Relaxed structures: Fm-3m Rb2PbCl6(100) on Fm-3m Cs2SnCl6(100)

1 cell of Rb2PbCl6(100) on 1 of Cs2SnCl6(100), with [011] along [011]; the film is strained by +1.5% and +1.5% in the plane and −1.4% along its normal. The learned potential PET-MAD placed the film on the substrate, for up to three pairs of terminations. DFT then relaxed up to 6 Å on each side of the interface, with the rest of the substrate held and the rest of the film rigid, and the same atoms of each slab alone.

The interface (54 Cl, 8 Cs, 5 Pb, 10 Rb and 4 Sn atoms), relaxed in r2SCAN+rVV10:
81
Lattice="7.2744 0 0 0 7.2744 0 0 0 60.48" pbc="T T F"
Cl 3.633 3.631 7.373
Cs 3.63 7.272 7.568
Sn 3.636 3.632 9.84
Cl 5.363 5.363 9.848
Cl 1.907 1.899 9.856
Cl 5.361 1.898 9.851
Cl 1.911 5.366 9.856
Cl 3.64 3.636 12.293
Cs 0.003 3.636 12.431
Cs 3.639 7.272 12.49
Cl 7.272 7.273 12.597
Sn 0 0 15.054
Cl 1.734 1.734 15.054
Cl 5.541 1.734 15.054
Cl 1.734 5.541 15.054
Cl 5.541 5.541 15.054
Cl 0 0 17.505
Cs 3.637 0 17.625
Cs 0 3.637 17.625
Cl 3.637 3.637 17.746
Cl 1.904 1.904 20.197
Cl 5.371 1.904 20.197
Sn 3.637 3.637 20.197
Cl 1.904 5.371 20.197
Cl 5.371 5.371 20.197
Cl 3.636 3.637 22.65
Cs 3.632 0.001 22.782
Cs 7.272 3.638 22.79
Cl 7.268 0.001 22.92
Sn 7.265 0 25.374
Cl 1.736 1.724 25.379
Cl 5.522 1.725 25.376
Cl 1.735 5.55 25.379
Cl 5.521 5.551 25.375
Cl 7.262 0.001 27.818
Rb 3.625 0.002 27.905
Cl 3.623 3.64 27.91
Cs 7.26 3.638 27.908
Pb 3.621 3.64 30.449
Cl 1.834 1.833 30.46
Cl 5.402 1.827 30.46
Cl 5.409 5.447 30.46
Cl 1.84 5.453 30.459
Cl 7.253 0.002 32.919
Rb 3.621 0.003 32.954
Cl 3.62 3.641 32.975
Rb 7.259 3.641 32.952
Pb 7.256 0.004 35.444
Cl 1.772 1.809 35.441
Cl 5.454 1.799 35.446
Cl 1.787 5.486 35.444
Cl 5.463 5.474 35.447
Rb 3.619 0.005 37.943
Cl 3.617 3.64 37.918
Rb 7.256 3.642 37.945
Cl 7.258 0.004 37.97
Cl 1.826 1.837 40.446
Cl 5.425 1.849 40.444
Pb 3.619 3.641 40.444
Cl 1.816 5.437 40.445
Cl 5.41 5.446 40.44
Rb 3.619 0.004 42.945
Cl 7.254 0.003 42.917
Rb 7.256 3.642 42.942
Cl 3.62 3.641 42.97
Pb 7.256 0.004 45.443
Cl 1.772 1.809 45.439
Cl 5.454 1.799 45.445
Cl 1.787 5.486 45.443
Cl 5.463 5.474 45.445
Rb 3.614 0.008 47.896
Cl 7.256 0.004 47.976
Cl 3.615 3.645 47.977
Rb 7.251 3.647 48
Cl 1.838 1.83 50.469
Cl 5.404 1.842 50.472
Pb 3.615 3.644 50.51
Cl 1.828 5.449 50.473
Cl 5.39 5.458 50.462
Rb 3.619 0.007 52.499
Cl 3.62 3.646 53.061

The strained slab of Fm-3m Rb2PbCl6(100) alone (30 Cl, 5 Pb and 10 Rb atoms), relaxed in r2SCAN+rVV10:
45
Lattice="7.2744 0 0 0 7.2744 0 0 0 38.4" pbc="T T F"
Cl 3.609 3.637 6.59
Rb 3.607 0.005 7.147
Pb 3.614 3.641 9.14
Cl 1.828 1.828 9.2
Cl 5.4 1.829 9.193
Cl 1.826 5.451 9.195
Cl 5.398 5.454 9.189
Rb 7.251 3.642 11.647
Rb 3.615 0.004 11.745
Cl 7.245 0.005 11.674
Cl 3.617 3.644 11.678
Pb 7.249 0.008 14.201
Cl 1.765 1.813 14.197
Cl 5.446 1.804 14.203
Cl 1.78 5.49 14.201
Cl 5.456 5.479 14.203
Rb 3.612 0.009 16.699
Cl 7.25 0.009 16.727
Cl 3.61 3.644 16.674
Rb 7.249 3.646 16.702
Cl 1.819 1.841 19.202
Cl 5.417 1.853 19.2
Pb 3.611 3.645 19.2
Cl 1.809 5.441 19.202
Cl 5.402 5.45 19.196
Rb 3.612 0.009 21.701
Cl 7.247 0.007 21.673
Cl 3.613 3.646 21.726
Rb 7.249 3.646 21.698
Pb 7.249 0.008 24.199
Cl 1.765 1.813 24.196
Cl 5.446 1.804 24.201
Cl 1.78 5.49 24.199
Cl 5.456 5.479 24.202
Rb 3.607 0.012 26.653
Cl 7.249 0.008 26.733
Cl 3.608 3.649 26.733
Rb 7.244 3.651 26.757
Cl 1.83 1.835 29.225
Cl 5.397 1.846 29.229
Cl 1.821 5.453 29.23
Cl 5.383 5.462 29.219
Pb 3.608 3.648 29.266
Rb 3.612 0.011 31.255
Cl 3.613 3.65 31.817
